Relaxed structures from a DFT study of HCHO adsorbed on Al/Co-terminated CoAl(110)

They can include metastable forms and reference structures, such as a clean host or a free molecule. Learned potentials proposed many of the starting structures, and made any amorphous part.

A slab (Al32CCo32H2O), relaxed in rev-vdW-DF2 with the first 32 atoms held:
68
Lattice="9.8332 0 0 -3.2777 9.2708 0 0 0 22.5" pbc="T T F"
Al 0 0 6
Co 2.458 0 6
Al 4.917 0 6
Co 7.375 0 6
Co -0.819 2.318 6
Al 1.639 2.318 6
Co 4.097 2.318 6
Al 6.555 2.318 6
Al -1.639 4.635 6
Co 0.819 4.635 6
Al 3.278 4.635 6
Co 5.736 4.635 6
Co -2.458 6.953 6
Al 0 6.953 6
Co 2.458 6.953 6
Al 4.917 6.953 6
Co 0.819 1.159 8.007
Al 3.278 1.159 8.007
Co 5.736 1.159 8.007
Al 8.194 1.159 8.007
Al 0 3.477 8.007
Co 2.458 3.477 8.007
Al 4.917 3.477 8.007
Co 7.375 3.477 8.007
Co -0.819 5.794 8.007
Al 1.639 5.794 8.007
Co 4.097 5.794 8.007
Al 6.555 5.794 8.007
Al -1.639 8.112 8.007
Co 0.819 8.112 8.007
Al 3.278 8.112 8.007
Co 5.736 8.112 8.007
Al 0.006 0.002 9.987
Co 7.372 0.002 9.991
Al 1.656 2.311 10.015
Co 4.11 2.313 9.994
Al 6.557 2.311 10.023
Co 9.009 2.321 10.002
Co 0.803 4.645 10.023
Al 3.281 4.631 9.998
Co 5.759 4.638 10.031
Al 8.188 4.635 10.007
Al -0.001 6.947 10.043
Co 2.453 6.947 10.001
Co 7.378 6.935 10.034
Al 4.907 6.957 10.018
Co -0.806 9.267 9.986
Al 1.643 9.263 10.008
Co 0.826 1.12 11.927
Co 5.733 1.121 11.935
Co 2.514 3.489 11.933
Co 4.07 5.755 11.929
Co 0.848 8.126 11.949
Co 5.758 8.164 11.907
Co 7.469 3.452 12.018
Co -0.837 5.643 12.037
Al 8.207 1.145 12.124
Al 3.278 1.167 12.139
Al 0.121 3.393 12.08
Al 4.952 3.465 12.109
Al 1.636 5.79 12.147
Al -1.61 8.128 12.072
Al 3.31 8.085 12.139
Al 6.439 5.891 12.189
H 7.362 3.65 13.643
C -1.584 4.492 13.554
O 7.731 5.776 13.597
H -0.922 4.284 14.41

A slab (Al32CCo32H2O), relaxed in rev-vdW-DF2 with the first 32 atoms held:
68
Lattice="9.8332 0 0 -3.2777 9.2708 0 0 0 22.5" pbc="T T F"
Al 0 0 6
Co 2.458 0 6
Al 4.917 0 6
Co 7.375 0 6
Co -0.819 2.318 6
Al 1.639 2.318 6
Co 4.097 2.318 6
Al 6.555 2.318 6
Al -1.639 4.635 6
Co 0.819 4.635 6
Al 3.278 4.635 6
Co 5.736 4.635 6
Co -2.458 6.953 6
Al 0 6.953 6
Co 2.458 6.953 6
Al 4.917 6.953 6
Co 0.819 1.159 8.007
Al 3.278 1.159 8.007
Co 5.736 1.159 8.007
Al 8.194 1.159 8.007
Al 0 3.477 8.007
Co 2.458 3.477 8.007
Al 4.917 3.477 8.007
Co 7.375 3.477 8.007
Co -0.819 5.794 8.007
Al 1.639 5.794 8.007
Co 4.097 5.794 8.007
Al 6.555 5.794 8.007
Al -1.639 8.112 8.007
Co 0.819 8.112 8.007
Al 3.278 8.112 8.007
Co 5.736 8.112 8.007
Al 0.005 0.015 10.019
Co 2.454 0 9.998
Al 4.908 0.002 10.015
Co 7.381 0 9.989
Co -0.817 2.314 9.997
Al 1.637 2.319 10.006
Co 4.087 2.321 9.991
Al 6.551 2.315 9.987
Al -1.628 4.63 10.021
Co 0.826 4.636 10
Al 3.284 4.642 10.042
Co 5.74 4.651 10.033
Co 2.465 6.94 10.008
Al -0.004 6.954 9.998
Al 4.913 6.957 10.024
Co 7.346 6.95 10.035
Co 0.835 1.185 11.943
Co 5.741 1.193 11.92
Co 2.436 3.445 11.94
Co 7.355 3.41 11.915
Co -0.783 5.827 11.929
Co 0.784 8.095 11.935
Co 4.101 5.91 12.013
Co 5.678 8.154 12.012
Al 3.29 1.143 12.138
Al 8.198 1.149 12.145
Al -0.027 3.493 12.136
Al 4.893 3.463 12.096
Al 1.654 5.79 12.139
Al -1.663 8.121 12.112
Al 3.201 8.185 12.078
Al 6.678 5.677 12.198
O 5.416 6.116 13.501
C 5.568 7.488 13.886
H 6.485 7.614 14.482
H 4.695 7.809 14.475

A slab (Al32CCo32H2O), relaxed in rev-vdW-DF2 with the first 32 atoms held:
68
Lattice="9.8332 0 0 -3.2777 9.2708 0 0 0 22.5" pbc="T T F"
Al 0 0 6
Co 2.458 0 6
Al 4.917 0 6
Co 7.375 0 6
Co -0.819 2.318 6
Al 1.639 2.318 6
Co 4.097 2.318 6
Al 6.555 2.318 6
Al -1.639 4.635 6
Co 0.819 4.635 6
Al 3.278 4.635 6
Co 5.736 4.635 6
Co -2.458 6.953 6
Al 0 6.953 6
Co 2.458 6.953 6
Al 4.917 6.953 6
Co 0.819 1.159 8.007
Al 3.278 1.159 8.007
Co 5.736 1.159 8.007
Al 8.194 1.159 8.007
Al 0 3.477 8.007
Co 2.458 3.477 8.007
Al 4.917 3.477 8.007
Co 7.375 3.477 8.007
Co -0.819 5.794 8.007
Al 1.639 5.794 8.007
Co 4.097 5.794 8.007
Al 6.555 5.794 8.007
Al -1.639 8.112 8.007
Co 0.819 8.112 8.007
Al 3.278 8.112 8.007
Co 5.736 8.112 8.007
Al 4.928 0.01 10.019
Co 7.37 0.001 9.997
Al 9.823 0.008 10.021
Co -0.822 2.325 10
Al 1.64 2.314 9.999
Co 4.098 2.314 9.998
Al 6.558 2.316 10.006
Al -1.635 4.644 10.042
Co 0.805 4.638 10.008
Al 3.282 4.628 10.015
Co 5.742 4.627 9.99
Al 4.916 6.948 9.987
Co -2.445 6.963 10.033
Al 0.005 6.951 10.024
Co 2.455 6.959 9.989
Co -0.813 9.243 10.035
Co 0.838 1.204 11.93
Co 5.755 1.183 11.943
Co 2.454 3.438 11.935
Co 7.352 3.445 11.94
Co 4.127 5.81 11.92
Co 5.679 8.07 11.916
Co -0.712 5.837 12.014
Co 0.876 8.072 12.012
Al 3.293 1.139 12.112
Al 8.218 1.139 12.136
Al -0.01 3.49 12.14
Al 4.897 3.483 12.138
Al 1.733 5.747 12.078
Al 6.549 5.767 12.095
Al 3.265 8.112 12.146
Al -1.791 8.189 12.196
O -0.961 7.146 13.502
C 0.281 7.748 13.885
H 0.876 7.034 14.475
H 0.094 8.655 14.48

A slab (Al32CCo32H2O), relaxed in rev-vdW-DF2 with the first 32 atoms held:
68
Lattice="9.8332 0 0 -3.2777 9.2708 0 0 0 22.5" pbc="T T F"
Al 0 0 6
Co 2.458 0 6
Al 4.917 0 6
Co 7.375 0 6
Co -0.819 2.318 6
Al 1.639 2.318 6
Co 4.097 2.318 6
Al 6.555 2.318 6
Al -1.639 4.635 6
Co 0.819 4.635 6
Al 3.278 4.635 6
Co 5.736 4.635 6
Co -2.458 6.953 6
Al 0 6.953 6
Co 2.458 6.953 6
Al 4.917 6.953 6
Co 0.819 1.159 8.007
Al 3.278 1.159 8.007
Co 5.736 1.159 8.007
Al 8.194 1.159 8.007
Al 0 3.477 8.007
Co 2.458 3.477 8.007
Al 4.917 3.477 8.007
Co 7.375 3.477 8.007
Co -0.819 5.794 8.007
Al 1.639 5.794 8.007
Co 4.097 5.794 8.007
Al 6.555 5.794 8.007
Al -1.639 8.112 8.007
Co 0.819 8.112 8.007
Al 3.278 8.112 8.007
Co 5.736 8.112 8.007
Al 0.003 0 10.036
Co -0.806 2.334 9.976
Al 1.652 2.318 10.004
Co 4.122 2.299 10.015
Al 6.561 2.318 10.019
Co 0.819 4.635 9.994
Al 3.273 4.613 10
Co 5.736 4.632 9.995
Al -1.638 4.651 10.009
Al -0.01 6.949 10.002
Co 2.453 6.941 9.994
Al 4.913 6.953 10.029
Co 7.351 6.973 10.021
Co -0.815 9.27 10.003
Co 4.099 9.26 10.009
Al 4.926 0.003 10.055
Co 0.856 1.207 11.933
Co 2.468 3.449 11.938
Co 7.387 3.524 11.919
Co 4.09 5.712 11.898
Co -0.824 5.813 11.938
Co 0.77 8.054 11.933
Co 5.838 1.202 12.027
Al 8.252 1.226 12.003
Co 5.711 8.095 12.006
Al 3.322 1.137 12.139
Al 0.011 3.507 12.146
Al 4.925 3.458 12.148
Al 1.628 5.749 12.146
Al 6.556 5.79 12.134
Al 3.187 8.024 12.085
Al -1.668 8.13 12.148
O 4.273 8.513 13.485
C 7.011 0.588 13.676
H 7.767 1.181 14.234
H 6.116 0.567 14.319

A slab (Al32CCo32H2O), relaxed in rev-vdW-DF2 with the first 32 atoms held:
68
Lattice="9.8332 0 0 -3.2777 9.2708 0 0 0 22.5" pbc="T T F"
Al 0 0 6
Co 2.458 0 6
Al 4.917 0 6
Co 7.375 0 6
Co -0.819 2.318 6
Al 1.639 2.318 6
Co 4.097 2.318 6
Al 6.555 2.318 6
Al -1.639 4.635 6
Co 0.819 4.635 6
Al 3.278 4.635 6
Co 5.736 4.635 6
Co -2.458 6.953 6
Al 0 6.953 6
Co 2.458 6.953 6
Al 4.917 6.953 6
Co 0.819 1.159 8.007
Al 3.278 1.159 8.007
Co 5.736 1.159 8.007
Al 8.194 1.159 8.007
Al 0 3.477 8.007
Co 2.458 3.477 8.007
Al 4.917 3.477 8.007
Co 7.375 3.477 8.007
Co -0.819 5.794 8.007
Al 1.639 5.794 8.007
Co 4.097 5.794 8.007
Al 6.555 5.794 8.007
Al -1.639 8.112 8.007
Co 0.819 8.112 8.007
Al 3.278 8.112 8.007
Co 5.736 8.112 8.007
Al 4.914 0.005 10.007
Co 7.37 0 9.994
Co -0.797 2.302 10.022
Al 1.651 2.335 10.015
Co 4.097 2.321 10.006
Al 6.554 2.321 10.014
Co 0.818 4.64 9.994
Al 3.284 4.647 10.004
Co 5.734 4.637 10
Al 8.191 4.636 10.014
Al 4.908 6.944 10.005
Al -0.005 6.954 10.007
Co 2.458 6.954 9.989
Co 7.372 6.953 10.006
Al 6.543 9.254 10.016
Co 2.426 0.023 10.057
Co 5.733 1.165 11.941
Co 2.482 3.519 11.91
Co 7.362 3.486 11.931
Co -0.826 5.796 11.942
Co 4.094 5.796 11.946
Co 0.847 8.093 11.896
Co 5.704 8.076 11.911
Co 0.757 1.205 11.99
Al 8.157 1.169 12.109
Al -0.022 3.51 12.109
Al 1.637 5.8 12.148
Al 3.272 8.112 12.148
Al 3.316 1.159 12.162
Al 4.92 3.484 12.162
Al 6.55 5.79 12.162
Al -1.627 8.078 12.164
O 1.872 0.419 13.419
C 0.813 1.175 13.952
H 0.086 0.561 14.494
H 1.159 2.068 14.482
